Relaxed structures from a DFT study of Bi on W's site in free-standing monolayer 2H-WSe2

They can include metastable forms and reference structures, such as a clean host or a free molecule. Learned potentials proposed many of the starting structures, and made any amorphous part.

A slab (BiSe72W35, charge -1, net moment 2 μB), relaxed in HSE06:
108
Lattice="19.7233 0 0 -9.8616 17.0809 0 0 0 19" pbc="T T F"
Se -7.953 16.005 7.745
Se 7.953 16.005 7.746
Se 6.581 1.899 7.839
Se 9.862 1.901 7.837
Se 13.142 1.899 7.839
Se 0.001 2.156 7.787
Se 4.933 4.748 7.84
Se 8.219 4.745 7.839
Se 11.505 4.745 7.839
Se 14.791 4.748 7.84
Se -1.66 4.848 7.815
Se 1.661 4.849 7.815
Se -3.294 7.619 7.832
Se 0 7.634 7.833
Se 3.294 7.619 7.832
Se 6.577 7.589 7.838
Se 9.862 7.588 7.837
Se 13.147 7.589 7.838
Se -4.914 10.425 7.83
Se -1.637 10.443 7.831
Se 1.638 10.443 7.831
Se 4.915 10.425 7.83
Se 8.214 10.428 7.841
Se 11.51 10.428 7.841
Se -6.518 13.232 7.833
Se 6.518 13.231 7.833
Se -3.256 13.263 7.833
Se 0 13.276 7.831
Se 3.255 13.263 7.833
Se 9.862 13.275 7.848
Se -4.82 16.096 7.816
Se -1.616 16.122 7.831
Se 1.615 16.121 7.831
Se 4.819 16.096 7.816
Se 3.267 1.886 7.878
Se 16.456 1.885 7.878
W 9.862 -0.001 9.499
W 4.937 2.849 9.499
W 8.222 2.848 9.499
W 11.502 2.848 9.499
W 14.787 2.849 9.5
W -1.661 3.01 9.5
W 1.661 3.011 9.5
W -3.299 5.74 9.499
W 3.3 5.74 9.499
W 6.576 5.695 9.499
W 9.862 5.694 9.499
W 13.148 5.695 9.499
W 0.001 5.754 9.499
W -4.931 8.545 9.499
W 4.931 8.545 9.499
W 8.219 8.532 9.499
W 11.505 8.532 9.499
W -1.647 8.562 9.499
W 1.648 8.562 9.499
W -6.542 11.354 9.5
W -3.274 11.373 9.499
W 0 11.387 9.499
W 3.274 11.374 9.499
W 6.542 11.354 9.499
W 9.862 11.378 9.5
W -8.155 14.138 9.5
W 8.155 14.137 9.5
W -4.877 14.211 9.5
W -1.625 14.224 9.5
W 1.625 14.224 9.499
W 4.877 14.21 9.5
Bi 9.861 16.948 9.501
W -6.421 17.007 9.5
W 6.421 17.006 9.499
W -3.235 17.07 9.5
W 3.234 17.07 9.5
Se 3.267 1.886 11.121
Se 16.456 1.885 11.121
Se 6.581 1.899 11.16
Se 9.862 1.901 11.162
Se 13.142 1.899 11.16
Se 0.001 2.156 11.213
Se 4.933 4.748 11.159
Se 8.22 4.745 11.16
Se 11.505 4.746 11.16
Se 14.791 4.748 11.159
Se -1.66 4.849 11.184
Se 1.661 4.849 11.184
Se -3.294 7.619 11.167
Se 0 7.634 11.165
Se 3.294 7.619 11.167
Se 6.577 7.589 11.161
Se 9.862 7.588 11.162
Se 13.147 7.589 11.161
Se -4.914 10.425 11.169
Se -1.637 10.443 11.167
Se 1.638 10.443 11.167
Se 4.915 10.425 11.169
Se 8.214 10.428 11.158
Se 11.51 10.428 11.158
Se -6.518 13.231 11.167
Se 6.518 13.231 11.166
Se -3.255 13.263 11.166
Se 0 13.276 11.168
Se 3.255 13.263 11.166
Se 9.862 13.274 11.152
Se -4.819 16.096 11.184
Se -1.616 16.122 11.168
Se 1.615 16.121 11.168
Se 4.819 16.096 11.183
Se -7.952 16.005 11.255
Se 7.952 16.005 11.254

A slab (BiSe72W35, charge -1), relaxed in HSE06:
108
Lattice="19.7233 0 0 -9.8616 17.0809 0 0 0 19" pbc="T T F"
Se 6.585 1.901 7.845
Se 9.861 1.902 7.843
Se 13.138 1.901 7.843
Se 0.001 2.147 7.823
Se 8.22 4.747 7.844
Se 11.503 4.747 7.843
Se 4.936 4.751 7.845
Se 14.788 4.752 7.844
Se -1.666 4.854 7.822
Se 1.666 4.853 7.823
Se -3.293 7.622 7.835
Se 0 7.634 7.839
Se 3.294 7.621 7.835
Se 6.576 7.59 7.844
Se 9.862 7.589 7.842
Se 13.147 7.59 7.844
Se -4.911 10.422 7.835
Se -1.636 10.442 7.837
Se 1.636 10.442 7.836
Se 4.911 10.422 7.834
Se 8.214 10.428 7.845
Se 11.51 10.428 7.846
Se -6.505 13.22 7.831
Se 6.505 13.22 7.83
Se -3.251 13.262 7.839
Se -0.001 13.275 7.836
Se 3.251 13.262 7.837
Se -7.943 15.996 7.772
Se 7.944 15.996 7.771
Se -4.811 16.096 7.823
Se -1.613 16.121 7.835
Se 1.612 16.121 7.834
Se 4.811 16.096 7.821
Se 3.279 1.889 7.876
Se 16.445 1.889 7.875
Se 9.862 13.279 7.856
W 9.862 -0.001 9.505
W 4.938 2.851 9.504
W 8.223 2.851 9.505
W 11.5 2.851 9.504
W 14.786 2.851 9.502
W -1.666 3.003 9.501
W 1.667 3.002 9.502
W -3.302 5.746 9.504
W 3.303 5.746 9.504
W 6.578 5.695 9.505
W 9.862 5.695 9.505
W 13.146 5.695 9.504
W 0 5.756 9.504
W -4.929 8.544 9.505
W 4.929 8.544 9.505
W 8.219 8.534 9.504
W 11.505 8.534 9.505
W -1.647 8.562 9.505
W 1.647 8.562 9.505
W -6.538 11.35 9.505
W -3.272 11.372 9.506
W 0 11.387 9.506
W 3.271 11.372 9.504
W 6.538 11.35 9.503
W 9.862 11.38 9.503
W -8.134 14.129 9.502
W 8.134 14.129 9.5
W -4.874 14.206 9.505
W -1.623 14.225 9.506
W 1.623 14.225 9.505
W 4.874 14.206 9.502
W -6.413 17.019 9.502
W 6.413 17.018 9.5
Bi 9.862 16.957 9.496
W -3.228 17.07 9.505
W 3.228 17.07 9.503
Se 3.277 1.888 11.129
Se 16.446 1.887 11.127
Se 9.861 13.281 11.147
Se 6.584 1.901 11.165
Se 9.862 1.902 11.167
Se 13.14 1.901 11.163
Se 0 2.144 11.178
Se 8.22 4.747 11.167
Se 11.503 4.747 11.166
Se 4.935 4.751 11.164
Se 14.789 4.75 11.163
Se -1.666 4.851 11.184
Se 1.665 4.851 11.184
Se -3.294 7.62 11.174
Se 0 7.633 11.171
Se 3.294 7.621 11.174
Se 6.576 7.59 11.166
Se 9.862 7.59 11.167
Se 13.147 7.59 11.166
Se -4.912 10.422 11.176
Se -1.636 10.442 11.175
Se 1.637 10.442 11.174
Se 4.912 10.423 11.174
Se 8.214 10.43 11.162
Se 11.509 10.43 11.163
Se -6.507 13.222 11.176
Se 6.506 13.222 11.174
Se -3.252 13.263 11.172
Se 0 13.275 11.175
Se 3.253 13.263 11.17
Se -7.947 15.998 11.229
Se 7.946 15.998 11.227
Se -4.814 16.097 11.185
Se -1.613 16.122 11.175
Se 1.614 16.122 11.174
Se 4.813 16.096 11.183

A slab (BiSe72W35, charge -2, net moment 1 μB), relaxed in r2SCAN+rVV10:
108
Lattice="19.7951 0 0 -9.8975 17.143 0 0 0 19" pbc="T T F"
Se -7.994 16.044 7.736
Se 6.603 1.9 7.835
Se 9.897 1.901 7.831
Se 13.192 1.9 7.832
Se -0.005 2.149 7.782
Se 1.667 4.845 7.816
Se 4.949 4.761 7.835
Se 8.248 4.758 7.832
Se 11.546 4.758 7.832
Se 14.845 4.761 7.832
Se -1.669 4.855 7.811
Se -3.303 7.642 7.823
Se 3.302 7.639 7.824
Se 6.599 7.614 7.832
Se 9.897 7.614 7.832
Se 13.195 7.614 7.831
Se 0.001 7.652 7.826
Se -4.93 10.458 7.824
Se -1.643 10.476 7.824
Se 1.642 10.476 7.823
Se 4.93 10.457 7.824
Se 8.245 10.468 7.836
Se 11.55 10.468 7.836
Se -6.531 13.27 7.82
Se -3.267 13.309 7.827
Se -0.001 13.32 7.823
Se 3.266 13.308 7.826
Se 6.533 13.272 7.817
Se 8.008 16.058 7.758
Se -4.858 16.155 7.818
Se -1.628 16.176 7.825
Se 1.624 16.176 7.823
Se 4.852 16.152 7.811
Se 3.29 1.892 7.86
Se 16.512 1.89 7.864
Se 9.899 13.337 7.856
W 4.95 2.853 9.497
W 8.252 2.854 9.496
W 11.544 2.853 9.494
W 14.845 2.854 9.494
W -1.673 3 9.496
W 1.683 2.984 9.497
W 6.6 5.712 9.496
W 9.897 5.71 9.495
W 13.195 5.711 9.494
W -3.309 5.759 9.494
W -0.002 5.766 9.495
W 3.307 5.757 9.496
W -4.946 8.57 9.495
W -1.652 8.588 9.495
W 1.653 8.588 9.495
W 4.945 8.57 9.496
W 8.247 8.563 9.496
W 11.547 8.562 9.496
W -6.562 11.392 9.498
W -3.283 11.411 9.496
W 0 11.424 9.495
W 3.283 11.41 9.495
W 6.562 11.394 9.496
W 9.898 11.422 9.498
W -8.154 14.183 9.5
W 8.157 14.184 9.498
W -4.898 14.253 9.498
W -1.63 14.272 9.496
W 1.63 14.272 9.495
W 4.898 14.254 9.495
W -6.46 17.098 9.499
W -3.253 17.123 9.497
W -0.001 17.135 9.495
W 3.251 17.123 9.494
W 6.453 17.085 9.496
Bi 9.937 17.068 9.5
Se 3.29 1.894 11.137
Se 16.511 1.891 11.127
Se 9.898 13.336 11.141
Se 6.605 1.901 11.159
Se 9.898 1.901 11.159
Se 13.192 1.9 11.156
Se -0.007 2.152 11.213
Se 1.666 4.846 11.177
Se 4.95 4.763 11.158
Se 8.249 4.758 11.159
Se 11.547 4.757 11.157
Se 14.845 4.761 11.156
Se -1.67 4.856 11.179
Se -3.303 7.641 11.166
Se 3.302 7.639 11.167
Se 6.599 7.614 11.159
Se 9.897 7.613 11.16
Se 13.196 7.613 11.159
Se 0.001 7.652 11.164
Se -4.929 10.457 11.168
Se -1.642 10.476 11.167
Se 1.642 10.476 11.166
Se 4.929 10.457 11.167
Se 8.244 10.467 11.158
Se 11.55 10.466 11.159
Se -6.53 13.268 11.177
Se -3.265 13.308 11.166
Se 0 13.32 11.167
Se 3.266 13.308 11.164
Se 6.531 13.272 11.175
Se 8.005 16.059 11.237
Se -4.856 16.155 11.179
Se -1.626 16.176 11.168
Se 1.624 16.176 11.166
Se 4.85 16.153 11.179
Se -7.993 16.044 11.264

A slab (BiSe72W35, charge -2, net moment 1 μB), relaxed in HSE06:
108
Lattice="19.7233 0 0 -9.8616 17.0809 0 0 0 19" pbc="T T F"
Se -7.953 15.979 7.711
Se 6.581 1.897 7.841
Se 9.862 1.899 7.839
Se 13.144 1.897 7.841
Se -0.015 2.152 7.782
Se 4.932 4.75 7.843
Se 8.218 4.745 7.839
Se 11.504 4.745 7.84
Se 14.791 4.749 7.841
Se -1.664 4.85 7.817
Se 1.659 4.823 7.826
Se -3.293 7.621 7.832
Se 0.001 7.628 7.834
Se 3.289 7.614 7.831
Se 6.574 7.591 7.84
Se 9.861 7.59 7.839
Se 13.148 7.59 7.839
Se -4.913 10.426 7.831
Se -1.637 10.443 7.832
Se 1.636 10.442 7.832
Se 4.912 10.424 7.831
Se 8.213 10.434 7.842
Se 11.509 10.432 7.841
Se -6.511 13.227 7.827
Se 6.514 13.232 7.826
Se -3.257 13.267 7.833
Se -0.002 13.276 7.832
Se 3.255 13.264 7.834
Se 7.984 16.014 7.774
Se -4.849 16.105 7.827
Se -1.624 16.122 7.831
Se 1.615 16.121 7.832
Se 4.829 16.096 7.817
Se 3.285 1.892 7.86
Se 16.457 1.886 7.878
Se 9.864 13.289 7.86
W 4.935 2.848 9.5
W 8.222 2.849 9.5
W 11.503 2.847 9.499
W 14.79 2.848 9.499
W -1.657 3.005 9.499
W 1.686 2.963 9.5
W -3.3 5.745 9.499
W -0.004 5.75 9.5
W 3.293 5.739 9.5
W 6.577 5.696 9.5
W 9.861 5.694 9.5
W 13.147 5.695 9.499
W -4.929 8.545 9.5
W 4.925 8.543 9.5
W 8.217 8.536 9.5
W 11.505 8.535 9.5
W -1.646 8.562 9.499
W 1.647 8.56 9.499
W -6.54 11.355 9.5
W -3.272 11.376 9.5
W -0.001 11.387 9.499
W 3.271 11.373 9.499
W 6.538 11.359 9.499
W 9.862 11.382 9.5
W -8.13 14.136 9.5
W 8.139 14.137 9.5
W -4.883 14.206 9.5
W -1.627 14.226 9.5
W 1.624 14.224 9.499
W 4.879 14.208 9.499
Bi -9.762 17.008 9.5
W 6.428 17.013 9.499
W -6.445 17.052 9.5
W -3.243 17.067 9.5
W -0.004 17.076 9.5
W 3.236 17.065 9.499
Se 3.285 1.893 11.14
Se 16.457 1.885 11.12
Se 9.864 13.289 11.14
Se 6.581 1.897 11.158
Se 9.862 1.899 11.16
Se 13.145 1.897 11.158
Se -0.015 2.152 11.217
Se 8.218 4.745 11.16
Se 11.504 4.745 11.159
Se 14.791 4.748 11.158
Se -1.664 4.849 11.181
Se 1.658 4.823 11.174
Se 4.932 4.75 11.157
Se -3.292 7.621 11.167
Se 0.001 7.628 11.165
Se 3.289 7.614 11.168
Se 6.574 7.591 11.159
Se 9.861 7.59 11.16
Se 13.148 7.59 11.16
Se -4.913 10.426 11.168
Se -1.637 10.443 11.167
Se 1.636 10.442 11.167
Se 4.912 10.424 11.168
Se 8.213 10.434 11.157
Se 11.509 10.431 11.158
Se -6.511 13.227 11.172
Se 6.513 13.232 11.173
Se -3.257 13.267 11.167
Se -0.002 13.276 11.167
Se 3.255 13.264 11.165
Se 7.984 16.014 11.225
Se -4.849 16.104 11.173
Se -1.624 16.122 11.168
Se 1.615 16.121 11.167
Se 4.829 16.096 11.181
Se -7.953 15.979 11.289

A slab (BiSe72W35, net moment 1 μB), relaxed in HSE06:
108
Lattice="19.7233 0 0 -9.8616 17.0809 0 0 0 19" pbc="T T F"
Se 6.586 1.904 7.839
Se 9.862 1.905 7.835
Se 13.139 1.904 7.839
Se 0 2.152 7.841
Se 8.221 4.749 7.838
Se 11.503 4.749 7.838
Se 4.937 4.752 7.839
Se 14.787 4.752 7.839
Se -1.666 4.869 7.81
Se 1.667 4.868 7.81
Se -3.297 7.625 7.831
Se 0.001 7.639 7.834
Se 3.298 7.625 7.831
Se 6.578 7.59 7.837
Se 9.862 7.589 7.836
Se 13.146 7.59 7.837
Se -4.913 10.424 7.828
Se -1.636 10.444 7.83
Se 1.637 10.444 7.83
Se 4.914 10.424 7.828
Se 8.214 10.426 7.841
Se 11.511 10.426 7.841
Se -6.508 13.223 7.83
Se 6.51 13.224 7.83
Se -3.25 13.261 7.834
Se 0.001 13.276 7.829
Se 3.252 13.261 7.834
Se 9.862 13.267 7.844
Se -7.934 16.005 7.784
Se 7.936 16.007 7.786
Se -4.793 16.093 7.812
Se -1.608 16.123 7.83
Se 1.609 16.123 7.83
Se 4.794 16.093 7.811
Se 3.272 1.886 7.881
Se 16.453 1.886 7.881
W 9.862 0.004 9.5
W 4.94 2.853 9.5
W 8.224 2.852 9.5
W 11.5 2.852 9.5
W 14.785 2.853 9.5
W -1.659 3.033 9.5
W 1.66 3.032 9.5
W -3.304 5.746 9.5
W 3.304 5.746 9.5
W 6.577 5.697 9.5
W 9.862 5.697 9.5
W 13.147 5.697 9.5
W 0 5.76 9.5
W -4.933 8.547 9.5
W 4.934 8.547 9.5
W 8.22 8.532 9.5
W 11.505 8.532 9.5
W -1.648 8.565 9.5
W 1.65 8.565 9.5
W -6.539 11.351 9.5
W -3.272 11.372 9.5
W 0.001 11.389 9.5
W 3.274 11.372 9.5
W 6.541 11.352 9.5
W 9.862 11.376 9.5
W -8.149 14.124 9.5
W 8.15 14.124 9.5
W -4.87 14.211 9.5
W -1.621 14.226 9.5
W 1.622 14.226 9.5
W 4.872 14.211 9.5
Bi 9.865 16.913 9.5
W -6.393 16.996 9.5
W 6.394 16.996 9.5
W -3.224 17.074 9.5
W 3.225 17.074 9.5
Se 3.272 1.886 11.119
Se 16.453 1.886 11.118
Se 6.586 1.904 11.161
Se 9.862 1.905 11.165
Se 13.139 1.904 11.161
Se 0 2.152 11.159
Se 8.221 4.749 11.162
Se 11.503 4.749 11.162
Se 4.937 4.752 11.161
Se 14.787 4.752 11.161
Se -1.666 4.869 11.19
Se 1.667 4.868 11.19
Se -3.297 7.625 11.169
Se 0.001 7.639 11.166
Se 3.298 7.625 11.169
Se 6.578 7.59 11.163
Se 9.862 7.589 11.164
Se 13.146 7.59 11.163
Se -4.913 10.424 11.172
Se -1.636 10.444 11.17
Se 1.637 10.444 11.17
Se 4.914 10.424 11.172
Se 8.214 10.426 11.159
Se 11.511 10.426 11.159
Se -6.508 13.223 11.17
Se 6.51 13.224 11.17
Se -3.25 13.261 11.166
Se 0.001 13.276 11.171
Se 3.252 13.261 11.166
Se 9.862 13.267 11.156
Se -7.934 16.005 11.216
Se 7.936 16.007 11.214
Se -4.793 16.093 11.188
Se -1.608 16.123 11.17
Se 1.609 16.123 11.17
Se 4.794 16.093 11.189

A slab (BiSe72W35, charge +1, net moment 2 μB), relaxed in rev-vdW-DF2:
108
Lattice="19.8263 0 0 -9.9132 17.1701 0 0 0 19" pbc="T T F"
Se 3.3 1.906 7.845
Se 6.621 1.913 7.819
Se 9.913 1.915 7.813
Se 13.206 1.913 7.818
Se 16.527 1.906 7.845
Se 0 2.204 7.788
Se 4.967 4.778 7.818
Se 8.265 4.772 7.818
Se 11.562 4.772 7.818
Se 14.859 4.778 7.818
Se -1.681 4.891 7.793
Se 1.682 4.891 7.793
Se 6.614 7.629 7.813
Se 9.913 7.627 7.817
Se 13.212 7.628 7.813
Se -3.314 7.661 7.809
Se 0 7.675 7.815
Se 3.314 7.662 7.809
Se -4.935 10.47 7.809
Se -1.644 10.498 7.808
Se 1.644 10.498 7.808
Se 4.936 10.47 7.809
Se 8.26 10.48 7.818
Se 11.567 10.48 7.818
Se -6.518 13.269 7.792
Se -3.266 13.333 7.815
Se 0 13.346 7.808
Se 3.266 13.333 7.815
Se 6.518 13.269 7.792
Se 9.913 13.361 7.845
Se -8.006 16.07 7.789
Se 8.006 16.069 7.789
Se -4.837 16.182 7.793
Se -1.621 16.21 7.809
Se 1.622 16.21 7.809
Se 4.838 16.182 7.792
Bi -0.001 0.003 9.501
W 9.913 0.007 9.5
W 4.966 2.868 9.5
W 8.269 2.865 9.501
W 11.558 2.865 9.5
W 14.86 2.868 9.5
W -1.691 3.036 9.5
W 1.691 3.036 9.5
W 6.615 5.729 9.5
W 9.913 5.724 9.501
W 13.212 5.729 9.5
W -3.325 5.773 9.5
W 0 5.781 9.5
W 3.325 5.774 9.5
W -1.659 8.608 9.5
W 1.659 8.608 9.5
W 4.962 8.583 9.5
W 8.26 8.578 9.5
W 11.567 8.578 9.5
W 14.864 8.583 9.5
W -6.576 11.405 9.5
W -3.288 11.43 9.5
W 0 11.447 9.5
W 3.288 11.43 9.499
W 6.576 11.405 9.499
W 9.913 11.437 9.5
W -8.129 14.189 9.499
W 8.129 14.189 9.499
W -4.907 14.28 9.5
W -1.628 14.303 9.5
W 1.629 14.303 9.5
W 4.907 14.28 9.499
W -6.439 17.117 9.5
W 6.439 17.118 9.5
W -3.251 17.163 9.5
W 3.252 17.164 9.5
Se 3.3 1.905 11.155
Se 6.621 1.913 11.182
Se 9.914 1.914 11.188
Se 13.206 1.913 11.182
Se 16.527 1.906 11.155
Se 0 2.205 11.212
Se 4.967 4.778 11.182
Se 8.265 4.772 11.183
Se 11.562 4.772 11.183
Se 14.86 4.778 11.182
Se -1.681 4.891 11.207
Se 1.681 4.891 11.207
Se 6.614 7.629 11.187
Se 9.913 7.628 11.183
Se 13.212 7.629 11.187
Se -3.314 7.662 11.191
Se 0 7.676 11.184
Se 3.314 7.662 11.191
Se -4.935 10.47 11.191
Se -1.644 10.498 11.192
Se 1.644 10.498 11.191
Se 4.936 10.47 11.19
Se 8.259 10.481 11.182
Se 11.567 10.481 11.182
Se -6.518 13.269 11.207
Se -3.266 13.333 11.184
Se 0 13.346 11.192
Se 3.267 13.333 11.184
Se 6.518 13.269 11.206
Se 9.914 13.361 11.154
Se -8.006 16.069 11.21
Se 8.006 16.069 11.21
Se -4.838 16.182 11.207
Se -1.621 16.21 11.191
Se 1.622 16.21 11.19
Se 4.838 16.181 11.207

A slab (BiSe72W35, net moment 1 μB), relaxed in rev-vdW-DF2:
108
Lattice="19.8263 0 0 -9.9132 17.1701 0 0 0 19" pbc="T T F"
Se 6.615 1.912 7.819
Se 9.911 1.913 7.816
Se 13.203 1.912 7.819
Se 16.507 1.917 7.827
Se 0.016 2.209 7.772
Se 4.964 4.776 7.819
Se 8.263 4.771 7.818
Se 11.561 4.772 7.816
Se 14.859 4.781 7.819
Se -1.678 4.866 7.808
Se 1.684 4.898 7.793
Se 6.612 7.629 7.815
Se 9.913 7.629 7.818
Se 13.212 7.63 7.816
Se -3.311 7.657 7.807
Se -0.003 7.675 7.814
Se 3.311 7.664 7.81
Se -4.935 10.469 7.81
Se -1.645 10.497 7.809
Se 1.642 10.498 7.809
Se 4.931 10.47 7.81
Se 8.259 10.483 7.819
Se 11.565 10.486 7.819
Se -6.516 13.271 7.791
Se -3.265 13.332 7.815
Se 0 13.346 7.809
Se 3.265 13.336 7.814
Se 6.512 13.262 7.792
Se -8.02 16.077 7.8
Se 8.008 16.052 7.772
Se -4.84 16.178 7.792
Se -1.622 16.21 7.81
Se 1.626 16.209 7.807
Se 4.86 16.19 7.808
Se 3.287 1.898 7.857
Se 9.914 13.376 7.857
W 9.916 0.002 9.499
Bi 19.745 0.048 9.5
W 4.961 2.867 9.5
W 8.264 2.863 9.5
W 11.557 2.868 9.499
W 14.857 2.869 9.499
W -1.711 2.986 9.5
W 1.67 3.046 9.5
W 6.613 5.727 9.5
W 9.913 5.723 9.499
W 13.208 5.728 9.499
W -3.324 5.775 9.499
W 0.007 5.786 9.5
W 3.325 5.778 9.5
W -4.956 8.582 9.499
W -1.66 8.606 9.499
W 1.655 8.609 9.5
W 4.958 8.584 9.5
W 8.26 8.58 9.5
W 11.565 8.582 9.499
W -6.575 11.406 9.499
W -3.288 11.43 9.499
W -0.001 11.447 9.499
W 3.285 11.433 9.499
W 6.572 11.401 9.499
W 9.911 11.44 9.499
W -8.115 14.198 9.5
W 8.108 14.201 9.5
W -4.903 14.277 9.5
W -1.63 14.303 9.499
W 1.63 14.305 9.499
W 4.906 14.271 9.499
W -6.441 17.102 9.5
W -3.253 17.161 9.5
W 3.25 17.161 9.499
W 6.472 17.159 9.499
Se 3.287 1.898 11.144
Se 9.914 13.376 11.142
Se 6.615 1.912 11.18
Se 9.912 1.913 11.183
Se 13.203 1.912 11.179
Se 16.507 1.917 11.172
Se 0.015 2.209 11.228
Se 4.964 4.776 11.181
Se 8.263 4.771 11.181
Se 11.561 4.772 11.183
Se 14.859 4.781 11.179
Se -1.678 4.866 11.191
Se 1.683 4.899 11.207
Se 6.612 7.629 11.184
Se 9.913 7.629 11.181
Se 13.213 7.63 11.183
Se -3.311 7.657 11.192
Se -0.004 7.675 11.185
Se 3.311 7.664 11.19
Se -4.935 10.469 11.189
Se -1.645 10.497 11.189
Se 1.642 10.499 11.19
Se 4.931 10.47 11.19
Se 8.259 10.483 11.181
Se 11.565 10.486 11.18
Se -6.515 13.271 11.208
Se -3.265 13.332 11.184
Se 0 13.346 11.189
Se 3.265 13.336 11.185
Se 6.512 13.262 11.207
Se -8.02 16.076 11.2
Se 8.008 16.052 11.227
Se -4.839 16.177 11.208
Se -1.621 16.21 11.189
Se 1.626 16.209 11.191
Se 4.86 16.19 11.191

A slab (BiSe72W35, charge -1), relaxed in rev-vdW-DF2:
108
Lattice="19.8263 0 0 -9.9132 17.1701 0 0 0 19" pbc="T T F"
Se 3.299 1.903 7.848
Se 6.618 1.909 7.822
Se 9.914 1.91 7.82
Se 13.209 1.91 7.821
Se 16.528 1.904 7.847
Se 0 2.198 7.78
Se 4.963 4.775 7.822
Se 8.264 4.77 7.82
Se 11.563 4.77 7.82
Se 14.863 4.775 7.821
Se -1.678 4.88 7.802
Se 1.679 4.88 7.802
Se 6.611 7.629 7.82
Se 9.914 7.628 7.82
Se 13.216 7.629 7.82
Se -3.31 7.66 7.81
Se 0 7.674 7.816
Se 3.311 7.66 7.811
Se -4.933 10.472 7.81
Se -1.643 10.497 7.812
Se 1.644 10.497 7.812
Se 4.934 10.472 7.81
Se 8.259 10.484 7.822
Se 11.569 10.483 7.822
Se -6.524 13.276 7.801
Se -3.266 13.332 7.816
Se 0.001 13.344 7.812
Se 3.267 13.332 7.816
Se 6.525 13.276 7.801
Se 9.914 13.361 7.848
Se -8.008 16.07 7.779
Se 8.009 16.071 7.779
Se -4.846 16.182 7.801
Se -1.623 16.206 7.81
Se 1.624 16.206 7.81
Se 4.847 16.183 7.801
Bi 0.001 -0.002 9.499
W 4.963 2.864 9.501
W 8.266 2.864 9.501
W 11.561 2.864 9.501
W 14.864 2.864 9.5
W -1.687 3.016 9.5
W 1.687 3.016 9.501
W 6.614 5.725 9.501
W 9.914 5.723 9.501
W 13.213 5.725 9.501
W -3.322 5.778 9.501
W 0 5.787 9.501
W 3.323 5.778 9.501
W -4.954 8.586 9.501
W -1.656 8.607 9.501
W 1.657 8.607 9.501
W 4.954 8.586 9.501
W 8.262 8.579 9.501
W 11.566 8.579 9.501
W -6.569 11.403 9.501
W -3.287 11.43 9.501
W 0 11.446 9.501
W 3.288 11.431 9.501
W 6.57 11.403 9.501
W 9.914 11.44 9.501
W -8.142 14.202 9.5
W 8.144 14.201 9.5
W -4.901 14.276 9.501
W -1.63 14.301 9.501
W 1.631 14.301 9.501
W 4.901 14.276 9.5
W -6.457 17.121 9.5
W 6.458 17.122 9.5
W -3.247 17.157 9.501
W 0.001 17.167 9.501
W 3.248 17.158 9.5
Se 3.299 1.903 11.153
Se 6.618 1.909 11.18
Se 9.914 1.91 11.182
Se 13.209 1.91 11.18
Se 16.528 1.903 11.154
Se 0 2.197 11.22
Se 4.963 4.775 11.18
Se 8.264 4.77 11.182
Se 11.564 4.77 11.182
Se 14.864 4.775 11.18
Se -1.679 4.88 11.199
Se 1.679 4.88 11.2
Se 6.612 7.629 11.182
Se 9.914 7.628 11.182
Se 13.216 7.629 11.182
Se -3.31 7.66 11.192
Se 0 7.674 11.187
Se 3.311 7.66 11.192
Se -4.933 10.472 11.192
Se -1.643 10.497 11.191
Se 1.644 10.497 11.191
Se 4.934 10.472 11.192
Se 8.259 10.484 11.18
Se 11.569 10.484 11.18
Se -6.525 13.276 11.2
Se -3.266 13.332 11.186
Se 0.001 13.345 11.191
Se 3.267 13.332 11.186
Se 6.526 13.276 11.199
Se 9.914 13.362 11.153
Se -8.009 16.071 11.221
Se 8.01 16.071 11.22
Se -4.847 16.183 11.2
Se -1.623 16.206 11.192
Se 1.624 16.206 11.191
Se 4.847 16.183 11.2
